Relaxed structures from a DFT study of an O vacancy in a stack of monoclinic ZrO2(010) between TiN(001) electrodes

They can include metastable forms and reference structures, such as a clean host or a free molecule. Learned potentials proposed many of the starting structures, and made any amorphous part.

A periodic cell (N60O111Ti60Zr56, net moment 0.8 μB), relaxed in HSE06:
287
Lattice="10.6607 0 0 3.6445 10.1684 0 0.1102 0.0105 29.9772" pbc="T T T"
Ti 5.571 2.332 0.05
Ti 1.379 3.184 0.038
N 8.214 6.03 0.025
Ti 3.17 0.552 0.123
Ti 9.585 1.424 0.059
N 7.586 1.831 0.091
Ti 7.901 3.95 0.136
N 5.861 4.356 0.068
Ti 3.791 4.789 0.071
N 12.347 5.179 0.078
Ti 10.251 5.643 0.052
Ti 6.172 6.422 0.068
Ti 12.627 7.192 0.114
N 10.6 7.718 0.095
Ti 8.537 8.064 0.103
N 6.456 8.583 0.093
Ti 4.478 8.882 0.072
Ti 10.844 9.886 0.125
Ti 5.21 0.098 2.116
N 3.132 0.534 2.112
Ti 1.057 0.931 2.092
N 9.654 1.374 2.106
N 5.516 2.232 2.108
Ti 3.437 2.678 2.126
N 1.384 3.06 2.097
Ti 9.987 3.465 2.054
N 7.917 3.92 2.126
N 3.761 4.769 2.125
N 10.284 5.604 2.131
N 6.15 6.455 2.12
N 12.669 7.301 2.138
N 8.536 8.154 2.14
N 4.389 8.992 2.102
Ti 12.97 9.451 2.062
Ti 7.593 1.8 2.179
Ti 5.834 4.34 2.178
Ti 12.346 5.178 2.159
Ti 8.218 6.053 2.178
Ti 4.085 6.875 2.152
Ti 10.611 7.71 2.168
Ti 6.462 8.572 2.157
N 10.917 9.84 2.156
N 5.198 0.104 4.216
Ti 3.118 0.533 4.181
N 1.064 0.946 4.191
Ti 9.669 1.368 4.205
N 7.588 1.796 4.231
Ti 5.518 2.232 4.208
N 3.45 2.642 4.202
Ti 1.361 3.067 4.226
N 9.975 3.484 4.223
Ti 7.931 3.903 4.24
N 5.837 4.33 4.235
Ti 3.758 4.75 4.226
N 12.355 5.174 4.244
N 8.217 6.024 4.241
Ti 6.149 6.437 4.231
N 4.083 6.868 4.222
Ti 12.659 7.308 4.226
Ti 8.541 8.138 4.228
N 6.463 8.569 4.221
Ti 4.365 9.008 4.213
N 12.984 9.419 4.224
Ti 10.948 9.835 4.243
Ti 10.291 5.58 4.267
N 10.598 7.721 4.255
Ti 5.193 0.107 6.282
N 3.126 0.512 6.31
Ti 1.059 0.945 6.274
N 9.654 1.358 6.321
Ti 7.568 1.762 6.286
N 5.519 2.206 6.342
Ti 3.464 2.602 6.268
N 1.386 3.055 6.321
N 7.904 3.892 6.325
Ti 5.837 4.335 6.307
N 3.772 4.747 6.31
N 10.288 5.6 6.341
Ti 8.224 6.018 6.297
N 6.15 6.447 6.329
Ti 4.08 6.882 6.275
N 12.669 7.299 6.325
N 8.524 8.144 6.334
Ti 6.468 8.56 6.301
N 4.394 9 6.315
N 10.91 9.835 6.34
Ti 9.973 3.489 6.39
Ti 12.375 5.2 6.361
Ti 10.583 7.723 6.361
Ti 12.981 9.388 6.386
N 1.054 0.969 8.345
Ti 3.834 4.72 8.344
N 4.078 6.88 8.339
N 5.187 0.092 8.369
Ti 3.143 0.542 8.425
Ti 9.668 1.404 8.367
N 7.574 1.746 8.396
N 3.455 2.618 8.358
Ti 1.445 2.984 8.357
Ti 7.868 3.868 8.369
Ti 10.204 5.551 8.365
N 8.228 5.997 8.374
Ti 6.156 6.448 8.409
Ti 12.771 7.305 8.365
Ti 8.429 8.161 8.369
Ti 4.472 8.981 8.361
Ti 10.83 9.916 8.377
Ti 5.476 2.167 8.486
N 5.848 4.321 8.476
N 12.397 5.189 8.489
N 10.566 7.705 8.496
N 6.454 8.554 8.493
N 13.011 9.424 8.513
N 9.964 3.474 8.558
O 2.947 0.396 10.358
O 5.614 2.318 10.44
O 1.386 3.159 10.439
O 3.86 4.708 10.383
O 6.178 6.452 10.394
O 4.419 8.975 10.431
O 10.997 9.701 10.428
O 9.525 1.391 10.521
O 7.846 3.641 10.494
O 8.4 8.137 10.53
O 10.471 5.538 10.647
O 12.571 7.382 10.572
Zr 2.009 5.272 10.688
Zr 10.326 7.72 10.667
Zr 13.156 9.46 10.703
Zr 9.836 3.483 10.859
Zr 5.861 4.4 10.857
Zr 6.373 8.428 10.982
Zr 7.315 1.601 11.4
Zr 1.961 1.514 11.652
O 10.948 3.049 12.64
O 12.317 10.104 12.64
O 0.672 0.422 12.782
O 6.11 0.485 12.796
O 5.342 4.968 12.762
O 2.402 5.371 12.77
O 5.451 7.709 12.783
O 10.555 7.664 12.755
O 6.876 9.979 12.752
O 8.242 5.216 12.891
O 2.976 2.497 13.03
Zr 9.824 1.468 13.657
Zr 4.113 6.253 13.749
Zr 4.577 1.312 13.791
Zr 9.395 6.385 13.933
Zr 10.896 9.353 14.047
Zr 1.511 3.927 14.125
Zr 6.8 4.197 14.05
Zr 5.597 9.231 14.177
O 3.844 8.064 14.727
O 9.145 8.192 14.783
O 5.014 2.997 14.851
O 10.825 5.417 15.019
O 10.378 2.898 15.056
O 8.734 0.402 15.198
O 3.446 0.399 15.297
O 2.819 5.353 15.264
O 5.42 5.513 15.266
O 0.793 0.293 15.428
O 6.073 0.386 15.37
O 8.126 5.5 15.415
O 11.876 8.077 15.544
O 2.285 2.929 15.649
O 7.602 2.958 15.551
O 6.566 8.098 15.658
Zr 4.018 3.983 16.328
Zr 9.279 3.962 16.343
Zr 13.631 9.152 16.256
Zr 8.31 9.18 16.362
Zr 11.982 6.374 16.7
Zr 2.066 1.224 16.823
Zr 7.402 1.277 16.779
Zr 6.634 6.366 16.787
O 2.992 7.419 17.404
O 3.834 2.308 17.523
O 9.107 2.325 17.549
O 8.321 7.454 17.49
O 10.526 4.993 17.705
O 5.186 4.956 17.82
O 2.516 4.964 17.904
O 4.262 10.002 17.888
O 9.607 10.041 17.876
O 12.266 10.044 17.898
O 7.847 4.962 17.956
O 6.938 10.043 17.954
O 1.113 2.333 18.22
O 6.462 2.358 18.225
O 11 7.414 18.22
O 5.643 7.399 18.282
Zr 3.919 6.32 18.902
Zr 9.283 6.324 18.908
Zr 10.084 1.215 18.962
Zr 4.774 1.255 18.985
Zr 11.892 4.051 19.349
Zr 6.552 4.07 19.387
Zr 5.681 9.127 19.39
Zr 11.007 9.143 19.379
O 4.829 2.982 20.093
O 10.156 2.963 20.064
O 3.941 8.034 20.085
O 9.292 8.039 20.105
O 10.654 5.429 20.409
O 2.645 5.453 20.436
O 0.847 0.335 20.499
O 3.513 0.331 20.517
O 6.176 0.339 20.523
O 8.83 0.322 20.515
O 5.309 5.441 20.501
O 7.987 5.442 20.452
O 7.455 2.95 20.849
O 2.17 2.959 20.796
O 6.638 8.066 20.881
O 11.914 8.057 20.869
Zr 9.19 3.997 21.486
Zr 3.858 4.05 21.51
Zr 13.684 9.062 21.512
Zr 8.367 9.08 21.553
Zr 2.116 1.229 21.995
Zr 6.585 6.334 21.994
Zr 11.877 6.31 21.967
Zr 7.403 1.29 22.083
O 9.116 2.325 22.697
O 3.793 2.379 22.684
O 2.838 7.435 22.732
O 8.256 7.419 22.819
O 10.474 4.881 22.908
O 4.214 9.998 22.99
O 9.53 10.115 23.015
O 2.465 4.907 23.081
O 5.133 4.914 23.059
O 7.765 4.908 23.081
O 1.036 2.333 23.321
O 5.459 7.413 23.314
O 3.22 0.024 23.39
O 10.852 7.351 23.447
O 8.476 0.026 23.54
O 6.436 2.4 23.524
Zr 9.255 6.028 24.103
Zr 3.828 6.28 24.145
Zr 10.161 1.258 24.156
Zr 4.763 1.428 24.218
Zr 12.044 3.894 24.607
Zr 5.488 9.027 24.566
Zr 10.628 9.065 24.552
Zr 6.345 4.255 24.67
O 10.23 2.677 25.548
O 2.699 2.77 25.541
O 10.618 5.052 25.534
O 4.048 7.816 25.516
O 5.662 0.107 25.624
O 0.844 0.331 25.609
O 5.177 2.882 25.622
O 7.884 5.33 25.622
O 5.132 5.546 25.617
O 2.361 5.741 25.587
O 9.625 7.428 25.657
O 6.885 8.396 25.797
O 11.952 8.671 25.996
Zr 11.475 6.655 26.549
Zr 7.756 7.057 26.852
Zr 3.769 2.969 27.315
Zr 4.281 6.725 27.302
Zr 10.199 3.608 27.441
Zr 1.292 0.793 27.637
Zr 5.404 0.147 27.736
O 3.324 0.823 27.713
Zr 12.869 9.421 27.82
O 9.901 1.279 27.871
O 1.483 2.933 27.908
O 5.522 2.173 28.041
O 3.846 4.835 27.971
O 10.429 5.593 27.959
O 6.176 6.583 27.977
O 12.911 7.274 27.952
O 4.358 8.985 27.955
O 8.666 8.309 28.064
O 10.988 9.998 28.062
N 10.073 3.51 29.845
N 1.202 0.907 29.891
N 3.553 2.694 29.949
N 4.196 6.883 29.945
N 13.058 9.423 29.942
N 5.29 0.136 29.974

A periodic cell (N60O111Ti60Zr56, net moment 0.4 μB), relaxed in HSE06:
287
Lattice="10.6607 0 0 3.6445 10.1684 0 0.1102 0.0105 29.9772" pbc="T T T"
N 5.177 0.145 -0.002
Ti 1.377 3.21 0.035
N 8.213 6.049 0.027
Ti 3.17 0.575 0.127
Ti 9.591 1.433 0.062
N 7.586 1.846 0.096
Ti 5.57 2.348 0.051
Ti 7.895 3.965 0.139
N 5.861 4.374 0.06
Ti 3.797 4.801 0.077
N 12.343 5.194 0.071
Ti 10.251 5.66 0.054
Ti 6.172 6.434 0.075
Ti 12.613 7.206 0.122
N 10.599 7.736 0.086
Ti 8.55 8.075 0.108
N 6.454 8.6 0.093
Ti 4.484 8.891 0.071
Ti 10.844 9.919 0.121
Ti 9.981 3.476 2.047
Ti 5.217 0.13 2.113
N 3.135 0.554 2.115
Ti 1.055 0.953 2.098
N 9.653 1.393 2.114
N 5.515 2.254 2.119
Ti 3.437 2.69 2.132
N 1.382 3.079 2.097
N 7.916 3.939 2.13
N 3.759 4.788 2.125
N 10.283 5.62 2.129
N 6.153 6.473 2.124
N 12.671 7.324 2.139
N 8.537 8.175 2.139
N 4.39 9.013 2.1
Ti 12.965 9.479 2.054
Ti 7.595 1.823 2.182
Ti 5.835 4.354 2.165
Ti 12.344 5.2 2.153
Ti 8.215 6.068 2.185
Ti 4.088 6.896 2.161
Ti 10.607 7.731 2.163
Ti 6.47 8.593 2.155
N 10.918 9.862 2.161
N 5.2 0.128 4.217
Ti 3.119 0.559 4.179
N 1.066 0.968 4.194
Ti 9.673 1.389 4.207
N 7.589 1.818 4.238
Ti 5.513 2.257 4.231
N 3.446 2.668 4.204
Ti 1.36 3.094 4.234
N 9.975 3.506 4.231
Ti 7.932 3.922 4.236
N 5.836 4.355 4.242
Ti 3.752 4.773 4.219
N 12.356 5.2 4.245
N 8.22 6.047 4.243
Ti 6.149 6.458 4.232
N 4.083 6.894 4.22
Ti 12.657 7.33 4.209
Ti 8.549 8.168 4.223
N 6.465 8.595 4.222
Ti 4.362 9.035 4.22
N 12.987 9.441 4.228
Ti 10.297 5.6 4.26
N 10.601 7.743 4.257
Ti 10.953 9.861 4.257
Ti 5.199 0.129 6.291
N 3.129 0.541 6.311
Ti 1.058 0.977 6.279
N 9.655 1.385 6.33
Ti 7.576 1.784 6.302
N 5.521 2.233 6.347
Ti 3.46 2.634 6.271
N 1.382 3.084 6.322
N 7.903 3.92 6.318
N 3.773 4.779 6.299
N 10.289 5.625 6.332
Ti 8.233 6.045 6.294
N 6.154 6.482 6.312
Ti 4.077 6.915 6.263
N 12.671 7.323 6.32
N 8.53 8.17 6.327
Ti 6.478 8.585 6.309
N 4.397 9.026 6.312
N 10.911 9.859 6.33
Ti 9.963 3.517 6.42
Ti 5.844 4.372 6.351
Ti 12.371 5.224 6.375
Ti 10.586 7.744 6.371
Ti 12.979 9.418 6.406
Ti 1.462 2.999 8.349
Ti 3.82 4.781 8.332
N 4.086 6.915 8.34
N 5.189 0.118 8.383
Ti 3.155 0.567 8.415
N 1.059 0.994 8.367
Ti 9.655 1.408 8.377
Ti 5.468 2.189 8.411
N 3.454 2.652 8.366
Ti 7.87 3.887 8.363
Ti 10.209 5.59 8.366
N 8.232 6.028 8.37
Ti 6.153 6.502 8.362
Ti 12.781 7.342 8.372
Ti 8.439 8.203 8.365
Ti 4.479 9.018 8.352
Ti 10.839 9.925 8.352
N 7.568 1.774 8.458
N 5.845 4.354 8.472
N 12.383 5.215 8.487
N 10.578 7.737 8.495
N 6.463 8.597 8.501
N 13.02 9.451 8.534
N 9.964 3.496 8.574
O 2.983 0.441 10.381
O 1.375 3.189 10.448
O 3.861 4.777 10.394
O 6.194 6.513 10.398
O 4.454 9.029 10.448
O 11.012 9.724 10.443
O 7.83 3.672 10.52
O 8.416 8.17 10.546
O 9.5 1.413 10.595
O 5.601 2.38 10.605
O 12.579 7.403 10.599
Zr 10.33 7.717 10.641
Zr 5.851 4.526 10.68
Zr 1.998 5.298 10.651
O 10.456 5.565 10.671
Zr 13.194 9.441 10.712
Zr 9.824 3.538 10.787
Zr 6.408 8.479 10.976
Zr 7.248 1.499 11.223
Zr 1.883 1.514 11.591
O 10.873 3.037 12.631
O 5.455 4.813 12.734
O 12.322 10.026 12.666
O 0.649 0.398 12.776
O 6.098 0.582 12.8
O 2.428 5.322 12.767
O 5.404 7.631 12.773
O 10.546 7.672 12.758
O 6.866 9.857 12.753
O 8.309 5.16 12.928
O 2.911 2.429 13.013
Zr 9.799 1.425 13.654
Zr 4.151 6.171 13.7
Zr 4.481 1.245 13.791
Zr 9.451 6.378 13.94
Zr 10.89 9.349 14.048
Zr 1.507 3.886 14.102
Zr 6.887 4.242 14.108
Zr 5.556 9.149 14.175
O 3.842 7.966 14.743
O 5.007 2.937 14.787
O 9.143 8.159 14.796
O 10.85 5.386 15.027
O 10.364 2.858 15.057
O 8.713 0.386 15.204
O 2.852 5.294 15.25
O 5.469 5.45 15.237
O 3.41 0.339 15.29
O 0.758 0.241 15.408
O 6.05 0.351 15.376
O 8.131 5.472 15.416
O 11.866 8.052 15.536
O 2.279 2.877 15.624
O 7.587 2.95 15.574
O 6.555 8.05 15.655
Zr 13.613 9.104 16.249
Zr 4.025 3.921 16.301
Zr 9.29 3.914 16.37
Zr 8.298 9.143 16.371
Zr 11.983 6.337 16.707
Zr 2.038 1.183 16.818
Zr 7.381 1.237 16.787
Zr 6.625 6.338 16.806
O 2.98 7.387 17.409
O 3.82 2.26 17.502
O 8.307 7.423 17.497
O 9.091 2.288 17.556
O 10.521 4.962 17.709
O 5.174 4.924 17.797
O 2.507 4.927 17.897
O 4.247 9.97 17.878
O 6.918 10.008 17.946
O 9.592 10.01 17.878
O 12.251 10.009 17.895
O 7.842 4.931 17.959
O 1.1 2.303 18.207
O 6.444 2.329 18.219
O 10.99 7.382 18.212
O 5.632 7.366 18.282
Zr 3.91 6.279 18.904
Zr 9.278 6.294 18.92
Zr 4.759 1.225 18.989
Zr 10.075 1.177 18.97
Zr 6.543 4.037 19.391
Zr 11.887 4.018 19.353
Zr 5.67 9.095 19.395
Zr 10.998 9.111 19.386
O 10.148 2.932 20.061
O 4.814 2.956 20.081
O 3.933 8.003 20.082
O 9.286 8.01 20.107
O 2.637 5.422 20.429
O 10.647 5.399 20.407
O 0.838 0.306 20.491
O 3.502 0.302 20.51
O 6.165 0.313 20.519
O 8.821 0.291 20.511
O 5.301 5.412 20.492
O 7.98 5.415 20.451
O 2.163 2.928 20.79
O 7.447 2.922 20.844
O 6.631 8.039 20.875
O 11.91 8.026 20.862
Zr 3.848 4.026 21.515
Zr 9.182 3.971 21.491
Zr 13.676 9.032 21.516
Zr 8.357 9.059 21.561
Zr 2.107 1.202 21.999
Zr 6.576 6.311 21.998
Zr 11.867 6.286 21.975
Zr 7.393 1.265 22.091
O 9.107 2.303 22.696
O 3.786 2.351 22.674
O 2.826 7.411 22.733
O 8.242 7.399 22.816
O 10.465 4.86 22.908
O 4.208 9.978 22.984
O 9.521 10.096 23.013
O 2.459 4.882 23.074
O 5.127 4.893 23.054
O 7.761 4.887 23.081
O 1.03 2.313 23.316
O 5.449 7.394 23.308
O 10.838 7.336 23.438
O 6.859 10.165 23.379
O 6.428 2.381 23.52
O 12.115 10.174 23.533
Zr 9.25 6.009 24.109
Zr 10.161 1.237 24.161
Zr 4.755 1.414 24.225
Zr 3.822 6.258 24.15
Zr 12.032 3.873 24.614
Zr 5.485 9.005 24.572
Zr 10.616 9.05 24.561
Zr 6.342 4.242 24.677
O 10.239 2.67 25.539
O 2.705 2.757 25.53
O 10.611 5.046 25.532
O 4.043 7.801 25.513
O 5.651 0.097 25.62
O 0.847 0.32 25.602
O 5.178 2.868 25.62
O 7.88 5.318 25.625
O 5.126 5.529 25.614
O 2.351 5.723 25.578
O 9.622 7.419 25.653
O 6.883 8.369 25.79
O 11.944 8.664 25.995
Zr 11.477 6.649 26.552
Zr 7.766 7.05 26.866
Zr 3.766 2.977 27.317
Zr 4.283 6.732 27.316
Zr 10.194 3.607 27.451
Zr 1.291 0.8 27.644
Zr 5.402 0.162 27.749
O 3.322 0.836 27.708
Zr 12.865 9.429 27.834
O 9.903 1.293 27.864
O 1.486 2.945 27.902
O 12.913 7.279 27.948
O 5.518 2.192 28.04
O 3.844 4.846 27.971
O 10.413 5.601 27.954
O 6.177 6.587 27.978
O 4.36 8.992 27.954
O 8.664 8.323 28.062
O 10.99 10.024 28.05
N 10.076 3.525 29.841
N 1.201 0.92 29.89
N 4.197 6.899 29.946
N 13.06 9.438 29.943
N 3.552 2.71 29.953

A periodic cell (N60O111Ti60Zr56, net moment 0.5 μB), relaxed in HSE06:
287
Lattice="10.6607 0 0 3.6445 10.1684 0 0.1102 0.0105 29.9772" pbc="T T T"
Ti 5.617 2.393 0.048
Ti 1.426 3.246 0.031
N 8.261 6.092 0.025
Ti 3.224 0.629 0.111
Ti 9.633 1.486 0.053
N 7.637 1.89 0.083
Ti 7.945 4.001 0.139
N 5.909 4.42 0.062
Ti 3.838 4.835 0.077
N 12.392 5.234 0.066
Ti 10.302 5.697 0.068
Ti 6.227 6.465 0.077
Ti 12.656 7.239 0.118
N 10.649 7.78 0.071
Ti 8.601 8.108 0.105
N 6.505 8.633 0.091
Ti 4.538 8.931 0.069
Ti 10.888 9.959 0.124
Ti 10.042 3.516 2.044
Ti 13.033 9.519 2.043
Ti 5.266 0.189 2.087
N 3.191 0.599 2.121
Ti 1.117 0.988 2.077
N 9.71 1.437 2.104
N 5.571 2.3 2.113
Ti 3.498 2.724 2.14
N 1.44 3.125 2.093
N 7.971 3.987 2.118
N 3.815 4.836 2.12
N 10.338 5.669 2.125
N 6.207 6.522 2.125
N 12.726 7.371 2.136
N 8.592 8.224 2.14
Ti 6.52 8.653 2.146
N 4.448 9.06 2.107
Ti 7.64 1.858 2.18
Ti 5.878 4.4 2.164
Ti 12.408 5.249 2.152
Ti 8.268 6.114 2.188
Ti 4.144 6.953 2.162
Ti 10.667 7.793 2.154
N 10.973 9.91 2.16
N 5.268 0.18 4.231
Ti 3.186 0.58 4.201
N 1.131 1.02 4.187
Ti 9.743 1.418 4.197
N 7.655 1.871 4.228
Ti 5.575 2.283 4.211
N 3.508 2.724 4.197
Ti 1.417 3.136 4.227
N 10.039 3.56 4.222
Ti 7.998 3.987 4.212
N 5.899 4.414 4.234
Ti 3.82 4.85 4.209
N 12.421 5.259 4.24
Ti 10.363 5.681 4.215
N 8.283 6.104 4.239
Ti 6.22 6.551 4.234
N 4.145 6.954 4.224
Ti 12.722 7.407 4.207
Ti 8.615 8.234 4.231
N 6.528 8.649 4.235
Ti 4.432 9.093 4.229
N 13.05 9.497 4.229
Ti 11 9.901 4.231
N 10.666 7.797 4.262
Ti 3.535 2.721 6.244
N 3.206 0.606 6.307
Ti 1.155 1.054 6.293
N 9.739 1.45 6.312
Ti 7.657 1.868 6.268
N 5.595 2.304 6.301
N 1.454 3.146 6.302
N 7.973 3.987 6.298
Ti 5.917 4.404 6.345
N 3.844 4.845 6.294
N 10.356 5.685 6.309
Ti 8.303 6.105 6.281
N 6.218 6.537 6.319
Ti 4.135 6.969 6.275
N 12.74 7.385 6.324
N 8.604 8.23 6.325
N 4.464 9.088 6.322
N 10.99 9.92 6.323
Ti 5.292 0.215 6.387
Ti 10.027 3.602 6.402
Ti 12.431 5.264 6.354
Ti 10.649 7.767 6.397
Ti 6.558 8.635 6.351
Ti 13.029 9.491 6.436
N 3.532 2.735 8.34
Ti 1.536 3.079 8.326
Ti 3.883 4.83 8.328
Ti 3.19 0.673 8.35
N 1.17 1.051 8.435
Ti 9.766 1.435 8.357
N 7.673 1.859 8.367
Ti 5.566 2.351 8.363
Ti 7.942 3.954 8.355
Ti 10.292 5.637 8.366
N 8.299 6.107 8.373
Ti 6.203 6.539 8.366
N 4.148 6.989 8.366
Ti 12.847 7.418 8.381
Ti 8.502 8.184 8.358
Ti 4.531 9.113 8.364
Ti 11.001 10.04 8.365
N 5.273 0.196 8.481
N 10.044 3.54 8.518
N 5.915 4.436 8.472
N 12.443 5.277 8.473
N 10.649 7.786 8.479
N 6.522 8.655 8.541
N 13.075 9.511 8.551
O 3.932 4.873 10.391
O 6.305 6.5 10.442
O 3.232 0.533 10.502
O 5.567 2.398 10.533
O 1.427 3.243 10.471
O 7.924 3.9 10.484
O 4.538 9.328 10.533
O 10.954 9.715 10.487
Zr 5.377 0.44 10.626
O 10.011 1.415 10.571
Zr 2.057 5.288 10.625
O 12.603 7.443 10.641
Zr 10.413 7.619 10.598
O 8.501 8.398 10.594
Zr 9.837 3.534 10.665
Zr 5.932 4.465 10.68
O 10.496 5.543 10.682
Zr 13.083 9.569 10.712
Zr 6.361 8.403 10.99
Zr 1.518 1.34 11.271
O 10.661 2.865 12.664
O 5.375 4.715 12.749
O 5.168 7.504 12.724
O 5.762 0.432 12.787
O 2.34 5.196 12.763
O 10.454 7.626 12.769
O 6.882 9.455 12.785
O 12.319 10.054 12.784
O 0.709 0.243 12.855
O 2.662 2.2 12.909
O 8.18 5.007 13.02
Zr 4.021 6.078 13.679
Zr 4.236 1.235 13.819
Zr 9.962 1.15 13.88
Zr 9.357 6.303 13.931
Zr 1.429 3.714 14.012
Zr 10.766 9.319 14.014
Zr 5.466 8.988 14.143
Zr 6.704 4.256 14.232
O 4.913 2.898 14.793
O 3.763 7.849 14.798
O 9.093 8.051 14.858
O 10.715 5.277 14.996
O 10.379 2.748 15.141
O 3.276 0.239 15.29
O 8.62 0.267 15.286
O 2.713 5.203 15.259
O 5.347 5.417 15.276
O 0.592 0.177 15.36
O 5.967 0.29 15.377
O 7.579 2.822 15.408
O 2.258 2.744 15.544
O 8.013 5.428 15.47
O 11.779 7.949 15.535
O 6.481 7.964 15.668
Zr 3.89 3.881 16.339
Zr 9.219 3.851 16.34
Zr 13.497 8.979 16.284
Zr 8.217 9.073 16.369
Zr 11.878 6.239 16.682
Zr 1.942 1.117 16.823
Zr 7.293 1.154 16.789
Zr 6.539 6.298 16.862
O 2.864 7.295 17.445
O 3.692 2.208 17.518
O 8.979 2.244 17.549
O 8.201 7.388 17.549
O 10.433 4.9 17.688
O 5.084 4.878 17.815
O 2.428 4.834 17.891
O 4.16 9.914 17.856
O 6.827 9.959 17.944
O 9.508 9.959 17.877
O 12.161 9.952 17.921
O 7.761 4.873 17.971
O 1.002 2.251 18.186
O 6.339 2.3 18.168
O 10.9 7.318 18.212
O 5.53 7.327 18.301
Zr 3.827 6.226 18.93
Zr 9.209 6.242 18.93
Zr 9.987 1.128 18.965
Zr 4.681 1.174 18.987
Zr 6.475 3.979 19.401
Zr 11.815 3.952 19.363
Zr 5.596 9.05 19.415
Zr 10.92 9.042 19.405
O 4.756 2.901 20.085
O 10.08 2.879 20.059
O 3.862 7.961 20.103
O 9.223 7.955 20.13
O 10.589 5.343 20.407
O 2.573 5.371 20.432
O 8.754 0.249 20.521
O 0.768 0.271 20.483
O 3.436 0.259 20.506
O 6.097 0.268 20.515
O 5.242 5.36 20.502
O 7.917 5.369 20.462
O 2.111 2.878 20.782
O 7.398 2.871 20.834
O 6.573 7.998 20.878
O 11.857 7.975 20.865
Zr 9.129 3.935 21.502
Zr 3.799 3.984 21.529
Zr 13.611 9.004 21.54
Zr 8.297 9.029 21.582
Zr 2.06 1.157 22
Zr 11.823 6.24 21.985
Zr 6.532 6.273 22.006
Zr 7.347 1.223 22.092
O 3.743 2.309 22.671
O 9.06 2.273 22.704
O 2.781 7.372 22.742
O 8.196 7.364 22.822
O 10.426 4.825 22.909
O 4.175 9.951 22.983
O 9.487 10.065 23.015
O 2.426 4.842 23.074
O 5.093 4.859 23.062
O 7.732 4.853 23.087
O 1 2.285 23.314
O 5.412 7.367 23.311
O 10.803 7.308 23.434
O 6.831 10.117 23.356
O 6.389 2.354 23.518
O 12.097 10.129 23.503
Zr 9.229 5.984 24.119
Zr 10.139 1.217 24.166
Zr 4.721 1.403 24.241
Zr 3.797 6.227 24.161
Zr 12.015 3.832 24.637
Zr 5.458 8.98 24.578
Zr 10.596 9.03 24.562
Zr 6.329 4.23 24.687
O 2.721 2.709 25.515
O 10.246 2.664 25.531
O 10.599 5.038 25.54
O 4.02 7.78 25.519
O 5.645 0.092 25.618
O 0.83 0.307 25.598
O 5.178 2.857 25.627
O 7.865 5.323 25.631
O 5.118 5.518 25.616
O 2.335 5.676 25.575
O 9.621 7.409 25.651
O 6.868 8.365 25.792
O 11.937 8.665 25.988
Zr 11.494 6.649 26.551
Zr 7.794 7.074 26.873
Zr 3.786 2.996 27.321
Zr 4.317 6.753 27.338
Zr 10.219 3.625 27.455
Zr 1.326 0.819 27.649
O 3.36 0.865 27.721
Zr 5.447 0.201 27.762
Zr 12.899 9.446 27.828
O 9.945 1.322 27.865
O 1.526 2.975 27.889
O 12.943 7.298 27.936
O 4.399 9.011 27.948
O 5.552 2.237 28.037
O 3.876 4.869 27.976
O 10.439 5.624 27.955
O 6.214 6.601 27.985
O 11.038 10.073 28.039
O 8.695 8.358 28.054
N 10.123 3.559 29.833
N 1.246 0.955 29.882
N 3.599 2.749 29.946
N 4.243 6.936 29.94
N 13.106 9.476 29.932
N 5.341 0.193 29.971
